Relaxed point defects in Cd4Se3S (Pmn21)

Each is one defect in a periodic cell, named by the atoms that it adds and removes. Nearby atoms may have rearranged, and its site needn't be the most stable one. Unless it was free, the lattice is the bulk crystal's, which may come from another functional.

Cu in place of one Cd atom (Cd47CuS12Se36, charge -1), relaxed in r2SCAN+rVV10:
96
Lattice="8.5442 7.3994 -6.9657 -8.5442 7.3994 -6.9657 0 14.7988 6.9657" pbc="T T T"
Cd 0.006 13.602 -10.637
Cd 0.007 20.941 -10.566
Se -2.113 12.369 -9.615
Se 2.127 12.369 -9.617
Se 0.007 16.033 -9.599
Se 0.009 23.406 -9.607
Cd -4.273 16.028 -7.086
Cd 4.272 16.028 -7.087
Cd 0.003 8.542 -6.963
Cd -4.361 8.677 -7.048
Cd 4.368 8.679 -7.046
Cd -2.088 12.348 -6.97
Cd 2.088 12.348 -6.972
Cd 0.001 15.929 -6.977
Cd -2.085 19.737 -6.976
Cd 2.084 19.738 -6.977
Cd 0.001 23.345 -6.957
Cd -6.482 12.241 -6.939
Cd 6.483 12.24 -6.936
Se -6.6 9.73 -6.198
Se 6.61 9.729 -6.197
S 0.003 28.509 -6.184
Se -2.148 9.843 -6.132
Se 2.154 9.844 -6.133
S 0.001 13.538 -6.123
Se -4.295 13.559 -6.14
Se 4.296 13.559 -6.141
Se -2.132 17.239 -6.114
Se 2.133 17.24 -6.113
S 0 20.939 -6.133
Se -2.12 24.684 -6.126
Se 2.123 24.683 -6.125
Cd 0.008 6.143 -3.574
Cd -6.361 9.83 -3.59
Cd 6.377 9.831 -3.589
Cd 0.007 13.553 -3.588
Cd 0.008 20.956 -3.588
Cd -4.263 6.26 -3.485
Cd 4.279 6.259 -3.487
Cd -2.188 9.849 -3.487
Cd 2.206 9.848 -3.487
Cd -4.272 13.66 -3.496
Cd 4.287 13.661 -3.497
Cd -2.183 17.248 -3.471
Cd 2.201 17.248 -3.47
Cd -6.348 17.26 -3.469
Cd 6.367 17.26 -3.47
Cd -4.274 21.071 -3.466
Cd 4.29 21.073 -3.466
Cd -2.192 24.661 -3.477
Cd 2.212 24.661 -3.475
S -4.28 8.664 -2.659
S 4.295 8.663 -2.658
Se -6.392 12.323 -2.655
Se 6.404 12.324 -2.655
Se -2.141 4.946 -2.63
Se 2.157 4.945 -2.631
Se 0.008 8.625 -2.649
Se -2.14 12.352 -2.628
Se 2.153 12.352 -2.629
Se 0.008 16.016 -2.633
S -4.267 16.051 -2.635
S 4.283 16.051 -2.636
Se -2.136 19.748 -2.629
Se 2.152 19.749 -2.63
Se -6.403 19.755 -2.63
Se 6.418 19.755 -2.632
Se 0.009 23.425 -2.648
S -4.268 23.465 -2.637
S 4.286 23.466 -2.636
Cd -4.274 16.062 -0.089
Cd 4.275 16.063 -0.09
Cu 0.006 1.038 0.017
Cd 0.001 8.519 -0.002
Cd -2.08 12.357 0.023
Cd 2.079 12.358 0.021
Cd 0.002 15.938 0.015
Cd -2.088 19.744 0.025
Cd 2.092 19.746 0.023
Cd -6.517 19.817 0.028
Cd 6.523 19.817 0.027
S 0.001 6.131 0.83
Se -2.13 9.845 0.844
Se 2.131 9.847 0.845
Se -4.282 13.586 0.846
Se 4.282 13.587 0.846
S 0.002 20.945 0.845
Se -4.271 20.988 0.836
Se 4.277 20.988 0.835
S 0.001 13.55 0.87
Se -2.122 17.245 0.881
Se 2.126 17.247 0.88
Cd 0.009 13.651 3.428
Cd -2.103 17.209 3.549
Cd 2.122 17.207 3.549
Se 0.009 16.014 4.55

Cu in place of one Cd atom (Cd47CuS12Se36, atomic moments summing to 0.8 μB), relaxed in r2SCAN+rVV10:
96
Lattice="8.5442 7.3994 -6.9657 -8.5442 7.3994 -6.9657 0 14.7988 6.9657" pbc="T T T"
Cd -0.001 13.569 -10.629
Cd 0.002 20.945 -10.55
Se -2.12 12.354 -9.611
Se 2.122 12.353 -9.609
Se 0.002 15.986 -9.556
Se 0.002 23.405 -9.599
Cd 4.385 8.641 -7.066
Cd -4.378 8.651 -7.066
Cd -4.277 16.036 -7.099
Cd 4.281 16.027 -7.104
Cd 0.001 8.572 -6.963
Cd -6.501 12.318 -6.957
Cd 6.507 12.31 -6.952
Cd -2.088 12.362 -6.963
Cd 2.09 12.356 -6.963
Cd -2.088 19.749 -6.981
Cd 2.086 19.739 -6.974
Cd 0.001 15.937 -6.91
Cd 0.003 23.339 -6.948
Se -6.631 9.783 -6.164
Se 6.636 9.78 -6.169
S 0.004 28.529 -6.185
Se -2.185 9.849 -6.142
Se 2.191 9.843 -6.143
S 0.003 13.526 -6.106
Se -4.301 13.565 -6.136
Se 4.304 13.56 -6.141
Se 2.152 17.243 -6.113
Se -2.146 17.251 -6.115
S -0.001 20.937 -6.134
Se -2.11 24.694 -6.117
Se 2.116 24.694 -6.117
Cd -0.004 6.149 -3.575
Cd 0 13.54 -3.567
Cd 0.001 20.954 -3.592
Cd -4.277 6.242 -3.474
Cd 4.274 6.242 -3.476
Cd -6.402 9.813 -3.519
Cd 6.401 9.814 -3.519
Cd -2.198 9.853 -3.488
Cd 2.198 9.855 -3.491
Cd -4.277 13.657 -3.482
Cd 4.274 13.657 -3.493
Cd -6.361 17.237 -3.482
Cd -2.202 17.249 -3.47
Cd 2.208 17.25 -3.468
Cd 6.361 17.236 -3.485
Cd -4.277 21.063 -3.461
Cd 4.279 21.059 -3.464
Cd -2.196 24.646 -3.468
Cd 2.215 24.649 -3.47
Se 0.002 8.63 -2.666
S -4.287 8.653 -2.677
S 4.293 8.653 -2.678
Se -6.398 12.316 -2.655
Se 6.401 12.318 -2.663
Se 0.004 16.021 -2.659
Se -6.412 19.743 -2.651
Se 6.416 19.74 -2.652
Se -2.144 4.934 -2.636
Se 2.142 4.93 -2.639
Se -2.15 12.346 -2.62
Se 2.153 12.347 -2.622
S -4.277 16.046 -2.633
S 4.285 16.043 -2.632
Se 2.145 19.749 -2.626
Se -2.14 19.75 -2.627
Se 0.009 23.419 -2.643
S -4.292 23.463 -2.637
S 4.304 23.459 -2.638
Cd -4.279 16.082 -0.089
Cd 4.284 16.076 -0.089
Cd -0.004 8.575 -0.016
Cd -2.096 12.387 0.033
Cd 2.09 12.381 0.031
Cd -0.001 15.954 -0.02
Cd -6.518 19.802 -0.007
Cd -2.091 19.771 0.018
Cd 2.073 19.77 0.021
Cd 6.522 19.802 -0.008
Cu 0.01 1.107 0.071
S 0.001 6.186 0.837
Se -2.143 9.869 0.833
Se 2.138 9.866 0.834
Se -4.296 13.61 0.85
Se -4.298 20.991 0.84
S -0.007 20.979 0.846
Se 4.294 20.982 0.839
S -0.002 13.573 0.855
Se 4.29 13.608 0.851
Se -2.12 17.268 0.867
Se 2.121 17.264 0.865
Cd -0.001 13.632 3.401
Cd -2.101 17.208 3.521
Cd 2.105 17.204 3.516
Se 0.001 15.993 4.561
